Relaxed structures: amorphous Fe74B16Zr10

A learned potential made each cell by melting and quenching, and DFT then relaxed it at 0 K.

A cell of the glass, with its volume free (16 B, 74 Fe and 10 Zr atoms), relaxed in r2SCAN:
100
Lattice="10.5864 0 0 0 10.5864 0 0 0 10.5864" pbc="T T T"
B 9.65 3.311 0.01
Fe 7.706 4.371 0.144
Fe 3.075 5.298 0.121
Zr 5.285 1.003 0.205
Fe 7.807 2.108 0.247
Fe 3.06 10.198 0.183
Fe 10.387 1.321 0.469
Fe 1.071 3.968 0.52
Fe 3.096 7.78 0.546
Fe 7.562 8.275 0.822
B 7.939 6.279 0.943
Fe 9.816 5.332 0.974
Fe 2 1.527 1.186
Fe 0.741 7.207 1.384
Fe 5.203 8.851 1.361
Fe 7.056 10.482 1.638
Fe 3.662 3.07 1.744
Fe 9.494 9.595 1.699
B 8.832 0.939 1.822
Fe 6.21 3.463 1.92
Fe 9.253 3.013 2.106
Fe 4.542 5.195 2.071
B 7.436 1.862 2.325
Fe 6.26 6.754 2.308
Fe 1.389 9.225 2.28
Fe 2.159 5.56 2.383
Fe 8.97 7.237 2.636
Fe 1.167 3.436 2.792
Fe 8.053 5.047 2.767
Zr 3.602 10.432 2.787
Fe 3.175 7.611 3.012
Fe 7.208 8.914 3.321
Fe 5.719 1.266 3.386
Fe 10.498 5.437 3.367
Zr 0.514 0.92 3.51
B 0.999 7.393 3.485
B 6.135 4.9 3.596
B 3.042 4.355 3.773
Fe 2.867 2.122 3.867
Fe 10.055 8.94 3.899
Fe 7.278 3.177 4.146
Fe 4.517 5.974 4.291
Fe 5.05 8.517 4.296
Zr 8.282 0.694 4.386
Fe 4.804 3.336 4.352
Fe 9.703 3.304 4.522
Fe 6.834 6.791 4.553
Fe 1.992 6.074 4.809
Fe 1.864 8.876 4.865
Fe 4.195 0.629 5.19
Fe 1.457 3.498 5.242
Fe 8.602 5.377 5.16
B 3.498 7.505 5.23
B 0.139 5.095 5.382
Fe 10.507 7.159 5.434
Fe 6.148 10.063 5.665
Fe 1.979 0.944 5.931
Fe 6.289 4.75 5.879
Fe 10.479 10.026 5.928
B 3.593 2.478 5.995
Zr 8.165 8.478 5.958
Fe 5.981 1.843 6.089
Fe 3.497 4.743 6.054
Fe 10.33 1.821 6.41
Fe 7.991 2.952 6.469
Fe 3.816 9.25 6.468
Fe 9.952 4.065 7
Zr 5.352 7.007 7.026
B 1.79 9.648 6.951
Fe 2.464 7.371 7.066
Fe 8.381 0.47 7.161
Fe 1.137 5.493 7.229
Fe 2.182 3.178 7.459
Fe 8.587 6.2 7.501
Fe 4.889 3.472 7.564
Zr 10.475 8.213 7.955
Zr 3.661 0.849 8.064
Fe 6.317 10.06 8.094
Fe 0.527 0.351 8.17
Fe 7.114 4.555 8.349
Fe 3.451 5.201 8.419
Fe 6.693 1.93 8.515
Fe 9.025 2.441 8.74
Fe 7.431 7.97 8.79
Fe 2.338 8.989 8.83
B 1.62 4.488 9.131
B 3.447 7.144 9.056
Fe 0.709 2.531 9.205
Fe 9.991 4.961 9.222
Fe 4.597 8.918 9.299
Fe 1.351 6.609 9.558
B 8.125 6.169 9.692
Fe 3.034 2.881 9.844
Zr 8.602 10.34 9.759
B 1.631 0.761 9.855
B 6.367 9.283 10.149
Fe 5.311 3.672 10.154
Zr 5.633 6.42 10.267
Fe 9.553 7.543 10.396
Fe 0.672 9.388 10.513

A cell of the glass, with its volume free (16 B, 74 Fe and 10 Zr atoms), relaxed in r2SCAN:
100
Lattice="10.5994 0 0 0 10.5994 0 0 0 10.5994" pbc="T T T"
Fe 0.488 6.495 0.028
Fe 4.333 5.973 0.075
Fe 10.579 2.172 0.168
Fe 9.865 8.493 0.157
Fe 6.568 4.739 0.316
Zr 2.256 4.281 0.649
B 1.432 8.416 0.617
Fe 2.372 1.576 0.703
Fe 6.245 7.131 0.736
Fe 5.01 9.085 0.654
Fe 4.713 3.116 1.01
Fe 9.027 4.125 1.006
Fe 0.623 10.519 1.032
Fe 6.924 10.311 1.369
B 9.58 6.7 1.623
B 6.209 1.668 1.782
Fe 2.451 6.671 1.765
B 4.396 7.37 1.818
Fe 8.151 8.172 1.764
B 9.377 9.807 1.815
Fe 4.457 0.56 1.858
Fe 2.974 8.969 2.027
Zr 8.77 1.546 2.238
Fe 6.923 3.569 2.335
B 3.191 2.34 2.425
Fe 0.852 2.707 2.442
Fe 0.349 5.318 2.36
Fe 0.303 8.258 2.393
Fe 5.191 5.511 2.454
Fe 7.607 5.942 2.462
Fe 2.201 0.509 2.892
Fe 5.835 8.519 2.927
Fe 5.081 2.598 3.338
Fe 0.064 10.495 3.386
Fe 6.314 0.508 3.57
Zr 3.07 4.472 3.719
Fe 8.422 9.592 3.663
Fe 9.48 6.817 3.821
B 7.573 7.759 3.842
B 1.9 9.12 3.867
Zr 8.975 4.044 3.95
Fe 1.458 6.965 4.016
Fe 3.964 7.128 4.006
B 7.168 2.416 4.184
Fe 4.102 9.688 4.237
Fe 3.494 1.525 4.588
Fe 6.063 4.205 4.739
Fe 0.707 4.718 4.682
Fe 6.299 6.538 4.802
Zr 0.522 1.959 4.916
Fe 8.408 0.913 5.073
Fe 6.537 9.3 5.285
Fe 2.069 10.525 5.41
Zr 10.545 9.113 5.509
Fe 5.767 1.726 5.58
B 4.457 5.566 5.675
Fe 8.323 7.805 5.811
Fe 2.62 8.197 5.856
Fe 10.487 6.511 6.041
Fe 8.239 5.364 6.073
Fe 2.364 5.816 6.12
Fe 7.9 2.939 6.379
Fe 4.982 7.617 6.49
B 8.452 9.761 6.609
Zr 3.594 3.347 6.803
B 6.934 6.813 6.925
Fe 6.028 4.94 7.014
Fe 7.136 0.609 7.114
Fe 9.806 0.769 7.13
Zr 4.388 10.471 7.065
Zr 10.496 4.005 7.159
Fe 1.694 1.233 7.354
Fe 6.919 8.757 7.652
Fe 1.573 9.466 7.69
B 3.305 8.225 7.844
Fe 1.205 7.117 7.948
Fe 6.07 2.44 8.019
Fe 3.938 6.13 7.986
Fe 8.891 6.487 8.121
Fe 9.721 8.74 8.232
B 8.303 10.266 8.468
B 0.115 2.117 8.648
Fe 2.01 5.013 8.71
Fe 7.79 4.259 8.771
Fe 8.613 1.924 8.878
Fe 6.364 6.363 8.945
Fe 4.983 8.3 9.046
Fe 0.193 0.149 9.246
Fe 1.996 2.654 9.167
Fe 4.856 4.121 9.215
Fe 6.222 0.06 9.378
Fe 4.305 1.798 9.541
B 0.895 8.621 9.539
Fe 10.302 4.3 9.605
Fe 2.713 7.42 9.829
Fe 7.532 8.549 9.87
Zr 2.959 10.094 9.876
Fe 8.779 0.035 10.494
Fe 6.775 2.301 10.496
Fe 8.483 6.25 10.497

A cell of the glass, with its volume free (16 B, 74 Fe and 10 Zr atoms), relaxed in r2SCAN:
100
Lattice="10.5958 0 0 0 10.5958 0 0 0 10.5958" pbc="T T T"
Fe 8.899 8.068 0.079
Fe 4.68 8.308 0.263
Fe 5.15 2.823 0.393
Fe 8.183 1.833 0.502
Fe 7.948 5.733 0.487
Fe 0.042 6.329 0.622
Fe 2.309 8.561 0.831
B 6.31 0.928 1.014
B 0.481 3.001 1.078
Fe 3.604 4.562 1.07
Fe 6.815 7.608 1.305
Fe 10.391 1.154 1.444
Fe 2.532 2.359 1.484
Fe 0.141 9.034 1.778
Fe 8.333 9.851 1.915
Fe 1.175 4.65 1.982
B 3.741 9.54 1.976
Fe 5.806 9.578 2.025
Fe 5.877 4.696 2.145
Zr 9.027 4.015 2.314
Fe 9.001 7.203 2.297
Fe 1.919 0.201 2.409
Fe 4.638 1 2.424
Fe 6.726 2.409 2.437
B 4.49 3.033 2.411
B 8.639 1.447 2.543
Zr 4.385 7.109 2.514
Fe 1.634 6.861 2.671
B 7.327 6.009 2.798
B 2.46 8.71 2.891
B 10.432 5.975 2.953
Fe 0.792 2.475 3.311
Fe 10.087 0.421 3.674
Fe 7.093 7.973 3.831
Zr 3.23 4.587 3.887
Fe 3.559 10.004 4.026
Zr 6.85 0.179 4.083
Fe 3.134 1.884 4.058
Fe 9.307 8.76 4.101
Fe 0.444 4.645 4.326
Fe 5.324 2.681 4.417
Fe 7.2 4.062 4.385
Fe 5.943 5.884 4.449
Fe 8.76 6.058 4.368
Fe 1.104 9.34 4.356
Fe 8.572 2.177 4.471
Fe 0.328 7.013 4.841
Fe 2.701 7.514 4.926
Fe 5.032 8.398 4.903
B 9.163 4.158 5.017
B 1.706 3.145 5.129
Fe 1.517 1.021 5.627
Fe 10.47 2.839 6.02
Fe 4.239 5.946 5.997
B 6.391 7.24 5.976
Zr 9.52 10.489 6.116
Zr 4.4 0.338 6.296
Fe 1.834 5.15 6.317
Fe 8.613 7.623 6.314
Fe 6.909 9.312 6.307
Fe 6.662 1.63 6.383
Fe 3.354 2.924 6.47
Fe 5.618 3.924 6.491
Fe 8.209 3.255 6.626
Fe 10.027 5.357 6.587
Fe 7.638 5.481 6.583
Fe 2.2 9.341 6.574
Fe 0.318 7.8 7.154
Fe 4.835 8.295 7.209
B 0.447 1.461 7.498
Fe 2.683 7.071 7.677
Fe 5.758 6.157 7.8
Fe 1.03 3.425 8.002
Fe 2.424 0.886 8.081
B 9.392 4.185 8.147
Fe 6.303 10.456 8.224
Fe 5.084 2.13 8.312
Fe 0.437 10.206 8.298
Fe 8.786 9.008 8.386
Zr 8.65 1.479 8.504
Zr 3.712 4.685 8.606
Fe 0.823 5.808 8.679
Fe 9.05 6.42 8.78
Fe 3.023 9.042 8.907
B 4.459 7.271 9.081
B 5.209 8.997 9.085
Zr 6.985 4.052 9.177
Fe 6.833 7.607 9.27
Fe 0.571 8.174 9.636
Fe 3.003 2.476 9.692
Fe 0.461 1.936 9.791
B 6.445 1.431 9.87
Fe 9.726 3.998 10.147
Fe 1.538 4.233 10.338
Fe 9.654 10.297 10.329
Fe 2.728 6.527 10.353
Fe 7.109 9.941 10.375
Zr 4.244 0.283 10.451
Fe 5.357 5.936 10.533
Fe 1.511 10.568 10.504

A cell of the glass, with its volume free (16 B, 74 Fe and 10 Zr atoms), relaxed in r2SCAN:
100
Lattice="10.5893 0 0 0 10.5893 0 0 0 10.5893" pbc="T T T"
Fe 5.739 2.514 0.117
Fe 8.381 7.22 0.081
B 10.31 10.514 0.081
B 7.375 5.158 0.291
Fe 8.213 9.928 0.417
Fe 3.69 0.866 0.463
Fe 10.492 8.365 0.527
Fe 5.347 4.738 0.765
Fe 5.906 6.992 0.846
B 8.97 5.294 0.908
B 7.181 1.182 0.996
Zr 1.283 1.934 0.972
Fe 2.065 9.526 0.983
Fe 9.301 1.57 1.136
Fe 4.873 9.169 1.088
Fe 2.271 4.941 1.185
B 1.308 6.969 1.376
Fe 3.45 7.111 1.541
B 6.564 10.239 1.584
Fe 3.853 2.989 1.943
Fe 10.514 4.123 1.877
Fe 5.408 1.207 2.15
Fe 10.238 10.224 2.142
Zr 7.412 3.36 2.247
Fe 7.51 5.949 2.345
Fe 9.973 6.564 2.265
Zr 7.983 8.493 2.722
Fe 7.894 0.689 2.912
Fe 4.458 5.173 2.92
Fe 1.065 8.364 2.984
Fe 3.363 9.093 3.022
Fe 1.677 0.391 3.111
Fe 5.407 7.341 3.171
Fe 10.176 2.166 3.361
Fe 1.691 5.948 3.414
Fe 5.712 9.756 3.372
Fe 2.001 3.398 3.503
B 6.29 1.527 4.026
Fe 4.854 3.049 4.178
Zr 3.951 0.605 4.53
Zr 9.749 4.776 4.512
Fe 9.993 7.665 4.485
Fe 6.569 4.556 4.641
Fe 7.65 6.567 4.658
Fe 8.09 2.403 4.819
Zr 9.721 10.511 4.794
Fe 3.406 5.05 5.031
B 5.557 6.315 5.059
Fe 1.583 9.495 5.145
Fe 1.385 1.614 5.182
Fe 7.046 10.545 5.182
Fe 6.172 8.359 5.285
Zr 3.578 7.74 5.401
B 8.288 8.49 5.355
Fe 1.002 6.7 5.826
Fe 1.541 4.013 5.852
Fe 5.979 2.225 6.094
Fe 3.476 2.366 6.422
Fe 10.121 2.637 6.37
Fe 9.024 6.642 6.647
Fe 8.035 4.206 6.673
Fe 10.141 8.746 6.755
Fe 2.765 0.096 7.032
Zr 5.046 4.733 7.018
Fe 6.614 6.949 7.067
Fe 0.474 0.331 7.187
Fe 7.767 9.051 7.231
Zr 8.187 1.188 7.281
B 1.424 2.273 7.287
Zr 5.355 10.157 7.33
Fe 0.042 4.95 7.537
Fe 1.989 8.472 7.495
Fe 2.373 6.141 7.684
Fe 2.667 3.85 8.089
Fe 4.392 7.603 8.118
B 9.216 3.36 8.303
Fe 4.787 2.072 8.519
B 8.246 7.465 8.545
Fe 10.472 7.288 8.649
Fe 6.996 3.554 8.819
Fe 2.371 1.437 8.948
Fe 9.308 9.558 8.997
B 7.357 10.204 8.98
Fe 8.715 5.419 9.056
Fe 10.278 1.459 9.159
Fe 6.361 5.952 9.206
Fe 1.147 9.8 9.286
Fe 0.688 3.58 9.422
B 5.063 4.062 9.389
Fe 6.401 8.426 9.434
Fe 3.66 9.615 9.424
B 2.012 5.163 9.616
Fe 7.902 1.532 9.721
Fe 3.942 5.76 9.655
Fe 2.145 7.389 9.967
Fe 5.864 0.186 10.207
B 4.349 7.752 10.209
Fe 3.318 3.338 10.251
Fe 9.118 3.536 10.449
Fe 0.212 5.783 10.55
